Relaxed crystal structures

NaOsO3 (Pnma), relaxed in r2SCAN:
{"group": "Pnma", "cell": {"a": 5.376, "b": 7.561, "c": 5.314}, "sites": [["Na", "4c", 0.0388, 0.25, 0.9908], ["Os", "4b", 0, 0, 0.5], ["O", "4c", 0.4871, 0.25, 0.0815], ["O", "8d", 0.2912, 0.0414, 0.7073]]}

CdTcO3 (Pnma), relaxed in r2SCAN:
{"group": "Pnma", "cell": {"a": 5.474, "b": 7.73, "c": 5.404}, "sites": [["Cd", "4c", 0.0453, 0.25, 0.9894], ["Tc", "4b", 0, 0, 0.5], ["O", "4c", 0.464, 0.25, 0.1052], ["O", "8d", 0.2994, 0.0546, 0.6986]]}

BiCrO3 (Pnma), relaxed in r2SCAN:
{"group": "Pnma", "cell": {"a": 5.562, "b": 7.733, "c": 5.402}, "sites": [["Bi", "4c", 0.0479, 0.25, 0.992], ["Cr", "4b", 0, 0, 0.5], ["O", "4c", 0.477, 0.25, 0.0868], ["O", "8d", 0.2959, 0.0421, 0.7011]]}

NaRuO3 (Pnma), relaxed in r2SCAN:
{"group": "Pnma", "cell": {"a": 5.351, "b": 7.523, "c": 5.281}, "sites": [["Na", "4c", 0.043, 0.25, 0.99], ["Ru", "4b", 0, 0, 0.5], ["O", "4c", 0.4864, 0.25, 0.0836], ["O", "8d", 0.2937, 0.0425, 0.7042]]}

MoBO3 (R-3c), relaxed in r2SCAN:
{"group": "R-3c", "cell": {"a": 4.785, "c": 15.161}, "sites": [["B", "6a", 0, 0, 0.25], ["Mo", "6b", 0, 0, 0], ["O", "18e", 0.2877, 0, 0.25]]}

FeBO3 (R-3c), relaxed in r2SCAN:
{"group": "R-3c", "cell": {"a": 4.624, "c": 14.487}, "sites": [["B", "6a", 0, 0, 0.25], ["Fe", "6b", 0, 0, 0], ["O", "18e", 0.2979, 0, 0.25]]}

LaMoO3 (Pnma), relaxed in r2SCAN:
{"group": "Pnma", "cell": {"a": 5.84, "b": 8.047, "c": 5.62}, "sites": [["La", "4c", 0.0543, 0.25, 0.9876], ["Mo", "4b", 0, 0, 0.5], ["O", "4c", 0.4683, 0.25, 0.0953], ["O", "8d", 0.2965, 0.0489, 0.6993]]}

FeRhO3 (R3c), relaxed in r2SCAN:
{"group": "R3c", "cell": {"a": 5.083, "c": 13.83}, "sites": [["Fe", "6a", 0, 0, 0.356], ["Rh", "6a", 0, 0, 0.1546], ["O", "18b", 0.3096, 0.0063, 0.2497]]}

MnPtO3 (R3c), relaxed in r2SCAN:
{"group": "R3c", "cell": {"a": 5.3, "c": 13.613}, "sites": [["Mn", "6a", 0, 0, 0.365], ["Pt", "6a", 0, 0, 0.1513], ["O", "18b", 0.2935, -0.0145, 0.2467]]}

FeIrO3 (R3c), relaxed in r2SCAN:
{"group": "R3c", "cell": {"a": 5.106, "c": 13.964}, "sites": [["Fe", "6a", 0, 0, 0.356], ["Ir", "6a", 0, 0, 0.1566], ["O", "18b", 0.3132, 0.0046, 0.2499]]}

PbTcO3 (Imma), relaxed in PBEsol:
{"group": "Imma", "cell": {"a": 5.57, "b": 7.85, "c": 5.635}, "sites": [["Pb", "4e", 0, 0.25, 0.4936], ["Tc", "4a", 0, 0, 0], ["O", "4e", 0, 0.25, 0.9479], ["O", "8g", 0.25, 0.0294, 0.25]]}

AgOsO3 (Pnma), relaxed in r2SCAN:
{"group": "Pnma", "cell": {"a": 5.435, "b": 7.658, "c": 5.429}, "sites": [["Ag", "4c", 0.0109, 0.25, 0.9973], ["Os", "4b", 0, 0, 0.5], ["O", "4c", 0.4951, 0.25, 0.076], ["O", "8d", 0.2745, 0.0382, 0.7253]]}
